Relaxed surfaces of Mn2B5 (C2/m)

Miller indices refer to the conventional cell with roughly a = 7.1 Å, b = 2.8 Å, c = 10.6 Å, beta = 96.1°. A slab's termination, or an adsorbate's site, needn't be the most stable one. Unless it was free, the lattice is the bulk crystal's, which may come from another functional.

A (001) slab (10 B and 4 Mn atoms), relaxed in PBEsol:
14
Lattice="2.7897 0 0 -1.3949 3.5384 0 0 0 23.4025" pbc="T T F"
B 0 0.433 7.307
Mn 0 2.567 7.726
B 1.395 1.085 7.952
B 1.395 0.036 9.445
Mn 1.395 2.039 9.965
B 0 0.51 10.451
B 0 1.795 11.553
B 1.395 2.84 11.85
B 0 0.587 12.951
Mn 0 2.597 13.437
B 1.395 1.061 13.958
B 1.395 0.013 15.451
Mn 1.395 2.069 15.676
B 0 0.665 16.096

A (11-2) slab (50 B and 20 Mn atoms), relaxed in PBEsol:
70
Lattice="3.8034 0 0 0.7364 11.5616 0 0 0 24.7468" pbc="T T F"
B 1.006 5.709 7.13
B 2.224 6.794 7.247
B 2.164 3.123 7.343
B 3.15 0.52 7.387
B 1.142 9.499 7.374
Mn 4.164 7.618 7.68
Mn 1.333 1.304 7.815
Mn 0.347 3.837 7.828
Mn 3.081 10.277 7.771
B 2.257 8.376 7.9
B 2.196 4.675 8.006
B 1.203 11.023 8.033
B 3.246 2.05 8.056
B 3.445 5.786 8.101
B 2.281 1.634 9.546
B 3.898 6.783 9.54
B 1.304 7.985 9.475
B 4.032 10.615 9.509
B 1.283 4.204 9.562
Mn 3.164 8.733 9.961
Mn 2.107 11.359 10.009
Mn 0.377 2.364 10.055
Mn 3.159 4.952 10.077
B 1.226 9.495 10.422
B 3.275 0.524 10.485
B 2.261 3.1 10.519
B 1.218 5.703 10.515
B 2.413 6.897 10.485
B 2.269 0.132 11.863
B 1.262 2.704 11.901
B 4.061 5.278 11.947
B 2.86 7.879 11.885
B 4.07 9.067 11.858
Mn 2.123 9.827 12.328
Mn 0.35 0.868 12.35
Mn 3.165 3.431 12.397
Mn 2.128 6.034 12.419
B 2.253 1.596 12.846
B 3.993 10.583 12.8
B 1.245 4.167 12.884
B 3.984 6.794 12.888
B 1.391 7.982 12.862
B 1.254 1.199 14.228
B 3.033 10.158 14.232
B 4.043 3.775 14.262
B 3.025 6.366 14.325
B 1.838 8.964 14.262
Mn 3.138 1.935 14.692
Mn 2.144 4.502 14.738
Mn 1.092 10.909 14.67
Mn 1.086 7.128 14.785
B 2.232 0.095 15.185
B 1.234 2.665 15.201
B 4.023 5.246 15.238
B 4.156 9.078 15.207
B 2.947 7.877 15.272
B 0.806 10.075 16.646
B 0.269 2.249 16.691
B 3.048 4.838 16.714
B 2.055 11.186 16.741
B 1.994 7.485 16.847
Mn 3.167 0.462 16.918
Mn 2.181 2.996 16.932
Mn 1.17 5.584 16.976
Mn 3.89 8.243 17.067
B 1.351 1.176 17.403
B 0.365 3.779 17.36
B 3.109 6.362 17.373
B 2.027 9.067 17.5
B 3.245 10.152 17.616

A (11-1) slab (50 B and 20 Mn atoms), relaxed in PBEsol:
70
Lattice="3.8034 0 0 1.7595 10.7495 0 0 0 26.4373" pbc="T T F"
B 2.192 3.087 7.245
Mn 1.344 1.337 7.372
B 3.279 1.903 7.642
B 1.045 5.688 7.653
Mn 4.172 3.716 7.881
B 3.355 0.258 8.028
B 2.237 6.769 7.974
B 2.218 4.452 8.248
B 5.017 9.378 8.47
B 3.437 5.561 8.558
Mn 4.172 7.436 8.573
B 2.251 8.15 8.994
B 2.275 1.226 9.11
Mn 3.132 10.041 9.084
Mn 0.392 1.766 9.738
B 1.282 3.694 9.666
B 5.025 10.629 9.797
B 3.892 6.212 10.193
Mn 3.157 4.305 10.327
B 2.263 2.408 10.365
B 1.301 7.391 10.403
B 1.214 4.947 10.917
Mn 3.153 8.018 11.049
B 4.016 9.935 11.003
B 2.414 6.11 11.15
B 1.257 1.706 11.62
B 5.023 8.652 11.658
Mn 2.105 10.563 11.654
B 4.059 4.209 12.22
B 2.248 0.411 12.282
Mn 3.16 2.307 12.267
B 2.861 6.756 12.73
Mn 2.128 4.839 12.848
B 1.242 2.923 12.888
B 4.07 7.918 12.967
B 3.985 5.479 13.471
B 3.009 10.474 13.549
Mn 2.123 8.558 13.589
B 1.39 6.641 13.707
Mn 3.135 0.34 14.171
B 4.046 2.237 14.155
B 3.996 9.187 14.217
B 1.234 0.941 14.817
Mn 2.146 2.833 14.784
B 3.031 4.745 14.78
B 1.837 7.287 15.287
B 4.039 3.462 15.435
Mn 1.098 5.379 15.388
B 3.037 8.45 15.521
B 2.949 6.006 16.035
B 0.228 0.239 16.072
Mn 4.897 9.091 16.11
B 4.163 7.185 16.245
B 3.03 2.768 16.64
Mn 2.1 0.882 16.699
B 2.969 9.702 16.771
B 4.02 1.421 17.327
Mn 1.119 3.356 17.353
B 1.999 5.247 17.443
Mn 3.883 5.961 17.864
B 4.618 7.836 17.88
B 3.038 4.019 17.967
B 2.033 8.945 18.189
B 2.939 2.39 18.409
B 2.014 6.628 18.464
Mn 3.882 9.68 18.556
B 3.016 0.744 18.796
B 3.206 7.709 18.785
Mn 1.147 1.31 19.065
B 2.059 10.31 19.193
